Relaxed structures from a DFT study of N on O's site next to a vacancy of Al in Al2O3 (R-3c)

They can include metastable forms and reference structures, such as a clean host or a free molecule. Learned potentials proposed many of the starting structures, and made any amorphous part.

A periodic cell (Al75NO113, charge -1, net moment 1 μB), relaxed in HSE06:
189
Lattice="4.7529 10.9763 -4.3267 7.1293 -9.6043 -4.3267 -11.8822 -1.372 -4.3267" pbc="T T T"
O -0.722 -1.47 -11.923
O 1.648 0.108 -11.911
O -0.922 1.373 -11.909
Al 0 0.006 -11.057
Al -0.004 -2.741 -10.59
Al -2.387 1.367 -10.566
Al 2.378 1.369 -10.593
O -1.658 2.865 -9.753
O 0.917 4.12 -9.759
O -1.65 -5.373 -9.737
O -3.839 -4.099 -9.717
O 0.918 -4.114 -9.748
O -1.646 -2.849 -9.743
O 3.098 -2.846 -9.733
O -4.022 -1.26 -9.734
O 0.724 -1.258 -9.739
O 5.464 -1.261 -9.714
O -1.458 -0.006 -9.75
O 3.29 -0.004 -9.734
O -4.036 1.257 -9.729
O 0.728 1.256 -9.748
O 5.47 1.259 -9.718
O 3.102 2.85 -9.75
O -3.837 4.117 -9.734
O -1.651 5.384 -9.735
Al -4.74 -5.49 -8.886
Al -0.004 -5.498 -8.906
Al -2.376 -1.372 -8.891
Al 2.365 -1.361 -8.898
Al 7.117 -1.374 -8.878
Al -4.768 2.744 -8.887
Al 4.737 2.743 -8.886
Al -0.005 2.75 -8.917
Al -2.365 6.866 -8.886
Al -4.754 -8.224 -8.427
Al -2.375 -4.122 -8.422
Al 2.375 -4.126 -8.426
Al -4.758 -0.007 -8.395
Al 0.001 0.018 -8.402
Al 4.731 0.005 -8.389
Al 9.485 -0.001 -8.4
Al -2.39 4.124 -8.418
Al 2.376 4.125 -8.427
Al -4.739 8.248 -8.428
O -0.917 -9.612 -7.569
O -3.106 -8.355 -7.585
O -5.488 -6.753 -7.569
O -0.719 -6.754 -7.569
O -3.288 -5.491 -7.573
O 1.461 -5.492 -7.574
O -5.454 -4.245 -7.564
O -0.729 -4.237 -7.58
O 4.018 -4.227 -7.571
O -3.078 -2.64 -7.562
O 1.63 -2.65 -7.592
O 6.392 -2.629 -7.56
O -0.922 -1.368 -7.581
O 8.576 -1.358 -7.563
O -3.099 -0.112 -7.57
O 6.389 -0.114 -7.563
O -5.467 1.491 -7.563
O -0.786 1.509 -7.647
O 8.767 1.487 -7.559
O 6.195 2.727 -7.566
O -3.305 2.756 -7.573
O 1.422 2.785 -7.633
O -5.493 4.013 -7.581
O -0.75 4.032 -7.582
O 4.038 4.014 -7.623
O 8.766 4.002 -7.568
O -7.855 5.617 -7.581
O -3.111 5.609 -7.571
O 1.651 5.608 -7.576
O -5.673 6.878 -7.595
O -0.919 6.865 -7.559
O -3.1 8.126 -7.569
O -5.581 -1.404 -7.548
O 3.808 -1.358 -7.52
O 1.661 -0.112 -7.543
O 3.985 1.44 -7.532
Al -7.158 1.343 -6.758
Al -7.13 -6.863 -6.729
Al -2.375 -6.867 -6.744
Al 2.389 -6.861 -6.727
Al -4.72 -2.761 -6.716
Al -0.03 -2.764 -6.74
Al 4.747 -2.746 -6.715
Al 9.502 -2.734 -6.734
Al -2.385 1.378 -6.741
Al 7.115 1.362 -6.71
Al -4.763 5.489 -6.743
Al 0.005 5.499 -6.717
Al 4.741 5.473 -6.731
Al -2.372 9.606 -6.717
Al 2.28 1.482 -6.642
Al -4.752 -5.489 -6.253
Al 0.003 -5.502 -6.253
Al 4.772 -5.5 -6.252
Al 2.317 -1.453 -6.284
Al -9.525 2.743 -6.284
Al -0.051 2.795 -6.29
Al 7.125 6.852 -6.254
Al 2.373 -9.605 -6.231
Al -2.367 -1.362 -6.242
Al 7.106 -1.366 -6.228
Al -7.067 -1.338 -6.206
Al -4.763 2.738 -6.249
Al 4.74 2.724 -6.246
Al 2.384 6.836 -6.229
Al -2.379 6.861 -6.243
O 0.793 1.416 -5.607
O 0.673 -1.531 -5.466
O 3.129 2.65 -5.533
O 3.101 -8.126 -5.393
O 0.928 -6.868 -5.409
O 5.681 -6.882 -5.414
O -1.65 -5.599 -5.417
O 3.115 -5.613 -5.41
O 7.848 -5.6 -5.369
O -8.774 -4.012 -5.403
O -4.017 -4.011 -5.401
O 0.726 -4.022 -5.412
O 5.487 -4.004 -5.403
O 3.287 -2.773 -5.415
O -6.178 -2.738 -5.37
O -1.464 -2.748 -5.4
O -8.765 -1.494 -5.418
O -3.997 -1.484 -5.38
O 5.445 -1.461 -5.389
O -1.637 0.121 -5.412
O 5.654 1.342 -5.393
O -8.569 1.378 -5.396
O -3.821 1.373 -5.404
O -6.394 2.634 -5.402
O -1.669 2.646 -5.411
O -4.029 4.232 -5.41
O 0.716 4.243 -5.421
O 5.487 4.225 -5.423
O -1.461 5.497 -5.403
O 3.296 5.464 -5.408
O 0.725 6.764 -5.408
O 5.479 6.757 -5.419
O 3.11 8.355 -5.417
O 0.915 9.6 -5.398
O -6.356 0.115 -5.335
O 2.831 -0.111 -5.003
Al 0.094 0.096 -4.674
Al -2.37 -4.119 -4.559
Al 2.378 -4.135 -4.568
Al -9.49 0.004 -4.6
Al 2.37 3.922 -4.554
Al -2.376 4.126 -4.562
Al 4.763 8.239 -4.586
Al 4.734 -8.214 -4.542
Al -4.722 0.006 -4.542
Al 4.731 0.032 -4.417
Al 2.36 -6.872 -4.083
Al 4.783 -2.762 -4.083
Al -4.745 -2.74 -4.073
Al 0.009 -2.729 -4.091
Al -7.112 1.367 -4.094
Al -2.339 1.366 -4.099
Al 0.034 5.48 -4.074
Al 4.717 5.476 -4.097
N 1.937 -0.175 -3.913
O 1.669 -2.861 -3.255
O -0.636 1.227 -3.252
O 3.844 4.109 -3.251
O 1.648 -5.383 -3.247
O -0.914 -4.108 -3.244
O 3.837 -4.13 -3.248
O -3.092 -2.855 -3.24
O -5.461 -1.262 -3.209
O 4.154 -1.335 -3.168
O -0.648 -1.218 -3.225
O -3.266 0.003 -3.235
O -5.462 1.26 -3.221
O -3.087 2.841 -3.24
O 1.617 2.981 -3.198
O -0.932 4.121 -3.241
O 1.646 5.44 -3.229
O 4.194 1.197 -3.15
Al -2.374 -1.388 -2.409
Al 2.498 -1.395 -2.43
Al 0.061 2.752 -2.444
Al -0.116 0.008 -1.846
O 0.941 -1.327 -1.155
O -1.7 -0.108 -1.059
O 0.747 1.444 -1.119

A periodic cell (Al75NO113, charge -3, net moment 1 μB), relaxed in HSE06:
189
Lattice="4.7529 10.9763 -4.3267 7.1293 -9.6043 -4.3267 -11.8822 -1.372 -4.3267" pbc="T T T"
O -0.731 -1.495 -11.907
O 1.653 0.097 -11.927
O -0.927 1.377 -11.784
Al 0.019 -0.04 -11.067
Al -0.005 2.748 -10.818
Al 0.004 -2.75 -10.58
Al -2.403 1.335 -10.57
Al 2.423 1.372 -10.575
O 0.724 1.263 -9.857
O -1.605 -5.352 -9.756
O 0.727 -1.265 -9.756
O -1.652 2.861 -9.848
O -3.842 4.122 -9.753
O 0.925 4.111 -9.846
O -3.829 -4.103 -9.723
O 0.931 -4.114 -9.743
O -1.644 -2.847 -9.739
O 3.098 -2.843 -9.737
O -4.023 -1.262 -9.725
O 5.483 -1.254 -9.727
O -1.468 -0.011 -9.712
O 3.305 -0.006 -9.732
O -4.037 1.258 -9.73
O 5.483 1.264 -9.725
O 3.119 2.852 -9.715
O -1.657 5.397 -9.703
Al 0.01 -5.484 -8.9
Al -2.359 -1.368 -8.871
Al 2.35 -1.36 -8.894
Al 7.134 -1.38 -8.882
Al -4.733 2.762 -8.893
Al 4.741 2.758 -8.875
Al -2.387 6.847 -8.868
Al -4.762 -5.573 -8.843
Al -2.386 -4.116 -8.433
Al 2.386 -4.111 -8.424
Al -4.752 -0.001 -8.409
Al 4.754 -0.001 -8.408
Al 9.5 0.023 -8.415
Al -0.023 0.156 -8.425
Al 2.254 4.019 -8.424
Al -2.233 4.059 -8.421
Al -4.749 8.247 -8.436
O -0.916 -9.608 -7.555
O -0.718 -6.742 -7.582
O -3.285 -5.452 -7.571
O 1.452 -5.48 -7.58
O -5.488 -4.217 -7.555
O -0.725 -4.218 -7.581
O 4.011 -4.214 -7.566
O -3.105 -2.631 -7.564
O 1.645 -2.63 -7.58
O 6.41 -2.631 -7.556
O -5.678 -1.372 -7.566
O -0.923 -1.361 -7.575
O 3.832 -1.375 -7.571
O 8.59 -1.364 -7.57
O -3.126 -0.12 -7.555
O 1.649 -0.101 -7.6
O 6.403 -0.116 -7.565
O -5.481 1.483 -7.573
O 4.045 1.469 -7.559
O 8.771 1.48 -7.556
O -3.291 2.74 -7.596
O 6.21 2.744 -7.569
O -5.48 4.007 -7.579
O 4.017 3.998 -7.577
O 8.757 4.009 -7.596
O -7.853 5.6 -7.581
O -3.097 5.599 -7.573
O 1.639 5.595 -7.595
O -5.669 6.858 -7.585
O -0.92 6.886 -7.55
O -3.107 8.125 -7.568
O -3.11 -8.337 -7.471
O -0.783 1.415 -7.466
O 1.541 2.733 -7.465
O -0.762 4.086 -7.462
O -5.483 -6.738 -7.441
Al -7.183 -6.857 -6.735
Al 2.379 -6.86 -6.737
Al -2.352 -6.813 -6.739
Al -4.756 -2.734 -6.724
Al -0.01 -2.724 -6.748
Al 4.753 -2.748 -6.723
Al 9.503 -2.748 -6.728
Al -7.123 1.361 -6.727
Al -2.376 1.368 -6.705
Al 2.38 1.377 -6.709
Al 7.125 1.367 -6.729
Al -4.734 5.489 -6.748
Al -0.006 5.488 -6.702
Al 4.74 5.469 -6.749
Al -2.37 9.605 -6.727
Al -0.001 2.743 -6.453
Al 0.003 -5.479 -6.253
Al 4.754 -5.491 -6.27
Al 2.368 -1.364 -6.259
Al -9.459 2.737 -6.281
Al -4.744 2.747 -6.257
Al 2.372 6.85 -6.254
Al 7.116 6.86 -6.253
Al 2.384 -9.588 -6.232
Al -4.775 -5.447 -6.224
Al -7.149 -1.375 -6.233
Al -2.375 -1.37 -6.245
Al 7.137 -1.382 -6.233
Al 4.752 2.744 -6.249
Al -2.377 6.858 -6.242
O 5.561 -6.877 -5.538
N 7.889 -5.511 -5.523
O 3.101 -8.118 -5.405
O 0.915 -6.859 -5.416
O -1.641 -5.596 -5.423
O 3.082 -5.586 -5.427
O -8.78 -4.007 -5.413
O -4.028 -3.99 -5.395
O 0.724 -3.998 -5.415
O 5.456 -3.997 -5.38
O -1.463 -2.754 -5.408
O -6.216 -2.743 -5.397
O 3.284 -2.733 -5.408
O -8.788 -1.483 -5.407
O -4.033 -1.484 -5.4
O 0.714 -1.485 -5.424
O 5.48 -1.478 -5.403
O -6.398 0.105 -5.405
O -1.683 0.079 -5.364
O 3.116 0.099 -5.416
O -8.577 1.364 -5.387
O -3.849 1.367 -5.416
O 0.936 1.362 -5.413
O 5.679 1.367 -5.403
O -6.393 2.63 -5.41
O -1.662 2.621 -5.406
O 3.154 2.617 -5.373
O -4.021 4.239 -5.424
O 0.721 4.244 -5.405
O 5.492 4.228 -5.411
O -1.469 5.533 -5.362
O 3.298 5.474 -5.416
O 5.472 6.743 -5.416
O 0.732 6.762 -5.409
O 3.099 8.337 -5.41
O 0.917 9.605 -5.402
Al 4.865 -8.144 -4.558
Al -2.373 -4.143 -4.563
Al 2.37 -4.116 -4.575
Al -4.749 0.007 -4.556
Al -0.005 0.029 -4.586
Al 4.746 0.002 -4.558
Al -9.648 0.051 -4.564
Al -2.352 4.104 -4.581
Al 2.346 4.082 -4.584
Al 4.75 8.228 -4.573
Al 2.384 -6.873 -4.111
Al -4.754 -2.742 -4.077
Al -0.008 -2.738 -4.097
Al 4.758 -2.746 -4.09
Al -7.148 1.355 -4.088
Al -2.357 1.39 -4.077
Al 2.353 1.374 -4.084
Al 0 5.456 -4.073
Al 4.749 5.48 -4.099
O 1.64 -5.382 -3.258
O 1.641 -2.863 -3.251
O 1.466 -0.049 -3.295
O -0.726 1.238 -3.258
O -3.155 2.868 -3.3
O 1.675 2.851 -3.279
O -0.944 4.121 -3.254
O 1.67 5.397 -3.272
O -0.922 -4.12 -3.249
O 3.817 -4.106 -3.249
O -3.103 -2.853 -3.241
O -5.478 -1.257 -3.237
O -0.735 -1.279 -3.239
O 4.028 -1.269 -3.242
O -3.305 0.008 -3.232
O 4.026 1.247 -3.236
O -5.493 1.259 -3.245
O 3.859 4.115 -3.239
Al -2.376 -1.367 -2.397
Al 2.372 -1.371 -2.409
Al -0.016 2.718 -2.231
Al 0.002 -0.009 -1.951
O 0.762 1.397 -1.196
O 0.917 -1.398 -1.1
O -1.642 -0.113 -1.059

A periodic cell (Al75NO113, charge -1, net moment 1 μB), relaxed in DD-r2SCAN (32.2% exact exchange):
189
Lattice="4.7188 10.8976 -4.2966 7.0782 -9.5354 -4.2966 -11.797 -1.3622 -4.2966" pbc="T T T"
O -0.716 -1.459 -11.842
O 1.636 0.107 -11.831
O -0.914 1.363 -11.828
Al 0.001 0.006 -10.981
Al -0.004 -2.721 -10.519
Al -2.37 1.358 -10.496
Al 2.361 1.359 -10.521
O -1.638 -5.335 -9.672
O -3.812 -4.07 -9.652
O 0.911 -4.084 -9.682
O -1.634 -2.828 -9.677
O 3.077 -2.825 -9.667
O -3.992 -1.251 -9.669
O 0.72 -1.249 -9.673
O -1.448 -0.006 -9.684
O 3.266 -0.004 -9.668
O -4.006 1.249 -9.664
O 0.724 1.248 -9.682
O 5.432 1.251 -9.653
O -1.645 2.844 -9.687
O 3.081 2.829 -9.683
O -3.809 4.087 -9.669
O 0.91 4.09 -9.692
O -1.639 5.346 -9.67
O 5.425 -1.253 -9.65
Al -0.004 2.73 -8.855
Al -4.705 -5.451 -8.827
Al -0.004 -5.458 -8.845
Al -2.359 -1.361 -8.83
Al 2.348 -1.351 -8.837
Al 7.067 -1.364 -8.818
Al -4.733 2.725 -8.827
Al 4.703 2.723 -8.825
Al -2.347 6.816 -8.826
Al -4.719 -8.165 -8.372
Al -2.358 -4.092 -8.366
Al 2.358 -4.095 -8.37
Al -2.372 4.094 -8.362
Al 2.359 4.094 -8.37
Al -4.704 8.188 -8.371
Al -4.724 -0.007 -8.34
Al 0.002 0.018 -8.346
Al 4.698 0.005 -8.334
Al 9.418 -0.001 -8.345
O -0.78 1.497 -7.595
O 1.414 2.763 -7.58
O 4.01 3.985 -7.57
O -0.909 -9.543 -7.519
O -3.084 -8.294 -7.534
O -5.448 -6.706 -7.519
O -0.715 -6.706 -7.519
O -3.263 -5.452 -7.522
O 1.451 -5.452 -7.523
O -5.415 -4.214 -7.514
O -0.723 -4.205 -7.529
O 3.989 -4.196 -7.52
O -3.057 -2.621 -7.512
O 1.619 -2.631 -7.54
O 6.346 -2.611 -7.51
O -5.543 -1.393 -7.499
O -0.914 -1.358 -7.53
O 3.782 -1.349 -7.471
O 8.516 -1.349 -7.513
O -3.077 -0.11 -7.52
O 1.649 -0.111 -7.493
O 6.344 -0.112 -7.513
O 3.958 1.429 -7.481
O -5.429 1.48 -7.513
O 8.704 1.475 -7.509
O -3.281 2.736 -7.523
O 6.152 2.708 -7.516
O -5.454 3.985 -7.53
O -0.744 4.004 -7.532
O 8.704 3.974 -7.518
O -7.798 5.576 -7.53
O -3.088 5.568 -7.521
O 1.639 5.567 -7.526
O -5.631 6.829 -7.544
O -0.911 6.816 -7.509
O -3.077 8.068 -7.519
Al -7.078 -6.814 -6.684
Al -2.358 -6.818 -6.698
Al 2.371 -6.812 -6.682
Al -4.688 -2.741 -6.671
Al -0.029 -2.743 -6.694
Al 4.714 -2.727 -6.67
Al 9.434 -2.716 -6.688
Al -7.107 1.334 -6.713
Al -2.368 1.368 -6.696
Al 7.064 1.353 -6.666
Al -4.728 5.45 -6.697
Al 4.708 5.434 -6.685
Al 0.005 5.46 -6.672
Al -2.355 9.537 -6.672
Al 2.267 1.467 -6.59
Al 2.356 -9.536 -6.191
Al 0.003 -5.462 -6.212
Al 4.738 -5.46 -6.212
Al -4.717 -5.45 -6.212
Al -2.351 -1.353 -6.203
Al 2.302 -1.44 -6.242
Al 7.055 -1.356 -6.189
Al -7.017 -1.329 -6.17
Al -9.456 2.722 -6.242
Al -4.729 2.719 -6.209
Al 4.707 2.706 -6.206
Al -0.048 2.775 -6.249
Al -2.362 6.812 -6.202
Al 2.367 6.787 -6.189
Al 7.075 6.802 -6.213
O 0.784 1.405 -5.569
O 3.107 2.634 -5.494
O 3.08 -8.068 -5.358
O 0.92 -6.819 -5.374
O 5.64 -6.833 -5.379
O -1.637 -5.558 -5.381
O 3.093 -5.571 -5.374
O -8.71 -3.985 -5.367
O -3.987 -3.982 -5.366
O 0.722 -3.993 -5.376
O 5.448 -3.976 -5.368
O 3.263 -2.753 -5.379
O -1.454 -2.728 -5.365
O -8.701 -1.484 -5.384
O 0.671 -1.517 -5.428
O 5.406 -1.449 -5.355
O -1.627 0.119 -5.376
O 5.615 1.334 -5.359
O -8.508 1.368 -5.361
O -3.795 1.364 -5.369
O -6.348 2.617 -5.367
O -1.656 2.628 -5.377
O -3.999 4.201 -5.375
O 0.711 4.213 -5.385
O 5.448 4.195 -5.387
O 3.272 5.426 -5.373
O -1.451 5.458 -5.368
O 0.72 6.716 -5.373
O 5.441 6.71 -5.384
O 3.089 8.294 -5.382
O 0.908 9.531 -5.364
O 7.793 -5.559 -5.335
O -6.134 -2.719 -5.336
O -3.969 -1.473 -5.346
O -6.311 0.114 -5.303
O 2.815 -0.105 -4.982
Al -9.421 0.004 -4.569
Al 0.087 0.096 -4.643
Al 4.73 8.18 -4.555
Al 4.701 -8.155 -4.512
Al -2.352 -4.09 -4.528
Al 2.362 -4.105 -4.538
Al -4.689 0.006 -4.513
Al 2.353 3.896 -4.523
Al -2.359 4.097 -4.532
Al 4.691 0.034 -4.395
Al 2.344 -6.822 -4.057
Al 0.01 -2.71 -4.066
Al 4.749 -2.741 -4.059
Al -7.061 1.357 -4.069
Al -2.324 1.357 -4.073
Al 4.684 5.437 -4.071
Al -4.71 -2.72 -4.048
Al 0.033 5.441 -4.05
N 1.926 -0.164 -3.885
O 1.637 -5.344 -3.226
O -0.906 -4.078 -3.224
O 3.81 -4.1 -3.227
O -3.07 -2.834 -3.22
O 1.658 -2.837 -3.234
O -5.422 -1.254 -3.191
O 4.122 -1.326 -3.15
O -0.644 -1.21 -3.205
O -3.242 0.003 -3.215
O -0.634 1.219 -3.232
O -5.424 1.252 -3.201
O -3.066 2.821 -3.22
O 1.605 2.957 -3.179
O -0.925 4.092 -3.221
O 3.818 4.081 -3.229
O 1.634 5.4 -3.209
O 4.161 1.191 -3.133
Al -2.357 -1.377 -2.394
Al 2.482 -1.388 -2.41
Al 0.059 2.731 -2.429
Al -0.114 0.009 -1.837
O 0.934 -1.318 -1.149
O -1.687 -0.107 -1.054
O 0.741 1.433 -1.113

A periodic cell (Al75NO113, charge -3, net moment 1 μB), relaxed in DD-r2SCAN (32.2% exact exchange):
189
Lattice="4.7188 10.8976 -4.2966 7.0782 -9.5354 -4.2966 -11.797 -1.3622 -4.2966" pbc="T T T"
O -0.725 -1.485 -11.824
O 1.641 0.096 -11.842
O -0.919 1.366 -11.703
Al 0.018 -0.041 -10.99
Al -0.004 2.728 -10.742
Al 0.004 -2.731 -10.507
Al -2.387 1.326 -10.497
Al 2.405 1.36 -10.502
O 0.72 1.254 -9.787
O -1.64 2.839 -9.779
O 0.918 4.082 -9.777
O -1.593 -5.315 -9.688
O -3.802 -4.075 -9.655
O 0.924 -4.085 -9.676
O -1.632 -2.827 -9.671
O 3.077 -2.823 -9.669
O -3.993 -1.254 -9.657
O 0.723 -1.257 -9.689
O 5.445 -1.247 -9.659
O 3.281 -0.007 -9.664
O -4.008 1.249 -9.662
O 5.444 1.255 -9.657
O 3.098 2.831 -9.65
O -3.815 4.092 -9.685
O -1.457 -0.011 -9.646
O -1.644 5.358 -9.637
Al -4.73 -5.532 -8.778
Al 0.011 -5.445 -8.837
Al -2.341 -1.358 -8.809
Al 2.334 -1.352 -8.832
Al 7.083 -1.371 -8.819
Al -4.699 2.741 -8.831
Al 4.707 2.738 -8.813
Al -2.369 6.797 -8.806
Al -2.369 -4.087 -8.374
Al 2.37 -4.083 -8.366
Al -4.718 -0.002 -8.352
Al 4.72 -0.002 -8.35
Al 9.432 0.022 -8.357
Al -0.021 0.155 -8.369
Al -2.217 4.028 -8.364
Al 2.237 3.992 -8.367
Al -4.714 8.187 -8.378
O -0.908 -9.539 -7.503
O -0.713 -6.695 -7.529
O -3.261 -5.412 -7.515
O 1.443 -5.442 -7.527
O -5.45 -4.186 -7.502
O -0.72 -4.188 -7.528
O 3.983 -4.183 -7.513
O -3.083 -2.613 -7.511
O 1.633 -2.613 -7.527
O 6.365 -2.614 -7.503
O -5.636 -1.362 -7.513
O -0.915 -1.351 -7.523
O 3.806 -1.366 -7.518
O 8.529 -1.355 -7.517
O -3.103 -0.119 -7.503
O 1.638 -0.101 -7.547
O 6.357 -0.115 -7.512
O -5.442 1.471 -7.52
O 4.015 1.458 -7.506
O 8.708 1.468 -7.504
O -3.267 2.72 -7.543
O 6.166 2.724 -7.516
O -5.441 3.978 -7.526
O 3.988 3.969 -7.525
O 8.694 3.98 -7.541
O -7.797 5.558 -7.528
O -3.075 5.557 -7.521
O 1.627 5.555 -7.542
O -5.627 6.809 -7.532
O -0.913 6.835 -7.498
O -3.085 8.066 -7.515
O -3.087 -8.276 -7.42
O -5.444 -6.69 -7.389
O -0.778 1.404 -7.415
O 1.531 2.713 -7.414
O -0.757 4.057 -7.412
Al -7.131 -6.807 -6.687
Al -2.334 -6.765 -6.692
Al 2.363 -6.811 -6.689
Al -4.721 -2.714 -6.677
Al -0.01 -2.705 -6.701
Al 4.72 -2.729 -6.675
Al 9.435 -2.73 -6.68
Al -7.072 1.35 -6.679
Al -2.358 1.359 -6.659
Al 2.362 1.366 -6.662
Al 7.074 1.357 -6.681
Al -4.7 5.449 -6.7
Al -0.005 5.448 -6.655
Al 4.707 5.429 -6.701
Al -2.353 9.535 -6.679
Al -0.001 2.723 -6.408
Al 2.367 -9.52 -6.19
Al 4.721 -5.452 -6.227
Al -4.739 -5.408 -6.18
Al 0.004 -5.44 -6.211
Al -7.098 -1.365 -6.19
Al -2.358 -1.36 -6.203
Al 2.351 -1.355 -6.216
Al 7.086 -1.373 -6.19
Al -9.39 2.716 -6.239
Al -4.709 2.727 -6.214
Al 4.718 2.724 -6.207
Al -2.358 6.808 -6.2
Al 2.356 6.801 -6.211
Al 7.066 6.811 -6.211
O 5.52 -6.828 -5.498
N 7.834 -5.473 -5.477
O 3.08 -8.061 -5.366
O 0.909 -6.81 -5.378
O -1.629 -5.555 -5.385
O 3.061 -5.546 -5.389
O -8.716 -3.979 -5.375
O -3.998 -3.962 -5.357
O 0.72 -3.97 -5.377
O -6.172 -2.724 -5.359
O -1.453 -2.735 -5.371
O 3.26 -2.714 -5.37
O -8.724 -1.471 -5.369
O -4.003 -1.473 -5.362
O 0.71 -1.474 -5.386
O 5.441 -1.467 -5.365
O -6.351 0.103 -5.367
O 3.094 0.097 -5.378
O -8.514 1.353 -5.35
O -3.822 1.357 -5.378
O 0.928 1.352 -5.376
O 5.638 1.357 -5.366
O -6.346 2.612 -5.373
O -1.649 2.603 -5.369
O -3.991 4.208 -5.386
O 0.717 4.211 -5.368
O 5.453 4.196 -5.374
O 3.274 5.435 -5.379
O 0.728 6.713 -5.371
O 5.434 6.695 -5.379
O 3.078 8.276 -5.372
O 0.91 9.535 -5.364
O 5.418 -3.969 -5.342
O -1.67 0.078 -5.328
O 3.13 2.598 -5.337
O -1.458 5.492 -5.325
Al -0.004 0.029 -4.553
Al 2.33 4.053 -4.551
Al 4.831 -8.088 -4.524
Al -2.355 -4.112 -4.531
Al 2.354 -4.087 -4.542
Al -4.714 0.007 -4.523
Al 4.712 0.002 -4.525
Al -9.577 0.052 -4.531
Al -2.334 4.074 -4.547
Al 4.716 8.169 -4.54
Al 2.368 -6.824 -4.083
Al -0.008 -2.719 -4.07
Al 4.724 -2.726 -4.062
Al -7.096 1.345 -4.06
Al 2.336 1.364 -4.056
Al 4.715 5.44 -4.071
Al -4.72 -2.723 -4.049
Al -2.34 1.38 -4.05
Al 0.001 5.416 -4.046
O 1.455 -0.048 -3.271
O -3.131 2.846 -3.275
O 1.662 2.829 -3.255
O 1.629 -5.344 -3.236
O -0.914 -4.091 -3.227
O 3.79 -4.077 -3.227
O -3.081 -2.832 -3.218
O 1.629 -2.842 -3.228
O -0.73 -1.271 -3.217
O 3.998 -1.26 -3.219
O -5.439 -1.249 -3.214
O -3.28 0.007 -3.209
O -0.721 1.229 -3.235
O 3.997 1.238 -3.213
O -5.454 1.251 -3.222
O -0.935 4.09 -3.23
O 3.832 4.084 -3.218
O 1.658 5.357 -3.249
Al -2.359 -1.358 -2.379
Al 2.355 -1.361 -2.391
Al -0.016 2.696 -2.215
Al 0.001 -0.01 -1.938
O 0.757 1.385 -1.186
O 0.91 -1.389 -1.092
O -1.63 -0.114 -1.052
